Relaxed structures: In0.375Ga0.625As0.0625Sb0.9375/AlAs0.3125Sb0.6875 on In0.125Al0.875Sb(001)

Each layer is strained to the substrate's lattice, and an alloy is one quasirandom cell.

A superlattice of the two layers (Al24As11Ga13In11Sb37), relaxed in r2SCAN:
96
Lattice="8.7823 0 0 0 8.7823 0 0 0 36.2072" pbc="T T T"
In 8.752 4.434 0.71
Ga 4.412 4.502 0.703
In 4.438 8.679 0.816
In 8.716 8.741 0.773
Sb 2.302 4.458 2.25
Sb 6.466 4.443 2.4
Sb 2.181 8.737 2.403
Sb 6.577 8.747 2.597
In 2.234 2.252 3.934
Ga 6.531 2.255 3.953
In 2.308 6.546 4.095
Ga 6.474 6.539 4.089
Sb 8.693 2.314 5.489
Sb 4.469 2.202 5.606
Sb 8.692 6.481 5.554
As 4.488 6.577 5.629
Ga 4.428 4.482 7.033
Ga 4.438 8.687 7.034
In 8.764 0.02 7.103
Ga 8.755 4.384 7.116
Sb 2.218 4.405 8.554
Sb 6.571 4.403 8.602
Sb 2.323 8.768 8.656
Sb 6.479 8.771 8.703
Ga 2.253 2.235 10.124
Ga 6.54 2.233 10.128
Ga 2.236 6.548 10.144
Ga 6.557 6.551 10.145
Sb 8.771 2.201 11.581
Sb 8.771 6.577 11.58
Sb 4.412 2.311 11.695
Sb 4.414 6.475 11.697
In 4.424 0.007 13.266
Ga 4.446 4.389 13.331
In 8.721 4.405 13.327
In 8.72 8.765 13.302
Sb 2.294 4.411 14.83
Sb 2.201 8.763 14.9
Sb 6.48 4.401 15.059
Sb 6.544 8.769 15.076
In 2.207 2.216 16.52
Ga 6.553 2.179 16.568
In 2.325 6.568 16.591
Ga 6.453 6.603 16.631
Sb 8.704 2.178 18.131
Sb 8.708 6.597 18.063
Sb 4.452 2.174 18.177
As 4.466 6.613 18.179
Al 4.424 4.503 19.529
Al 8.751 4.423 19.559
Al 0.072 8.739 19.641
Al 4.327 8.677 19.634
Sb 2.194 4.422 21.007
As 2.189 8.73 21.018
Sb 6.591 4.431 21.092
Sb 6.6 8.74 21.115
Al 2.117 2.088 22.376
Al 6.693 2.208 22.544
Al 2.181 6.672 22.495
Al 6.599 6.572 22.661
As 0.063 2.195 23.843
Sb 4.353 2.193 23.864
As 0.049 6.585 23.881
As 4.341 6.579 23.868
Al 0.024 8.781 25.142
Al 0.12 4.396 25.202
Al 4.375 8.67 25.224
Al 4.266 4.492 25.279
As 2.174 4.409 26.662
Sb 6.602 4.405 26.667
Sb 2.179 8.772 26.695
Sb 6.608 8.767 26.666
Al 2.192 2.313 28.068
Al 2.176 6.475 28.09
Al 6.586 2.183 28.185
Al 6.604 6.598 28.211
Sb 0.043 2.189 29.664
Sb 4.344 2.197 29.656
Sb 0.046 6.592 29.672
Sb 4.344 6.583 29.665
Al 4.242 0.004 31.219
Al 0.012 4.401 31.151
Al 4.374 4.384 31.18
Al 0.139 8.768 31.225
Sb 6.603 4.4 32.644
Sb 6.582 8.771 32.597
Sb 2.174 4.392 32.692
As 2.19 8.768 32.699
Al 2.098 2.092 34.09
Al 6.698 2.182 34.104
Al 6.573 6.597 34.149
Al 2.199 6.671 34.132
As 4.4 6.536 35.447
As 8.766 6.619 35.382
Sb 4.407 2.25 35.485
As 8.779 2.163 35.459
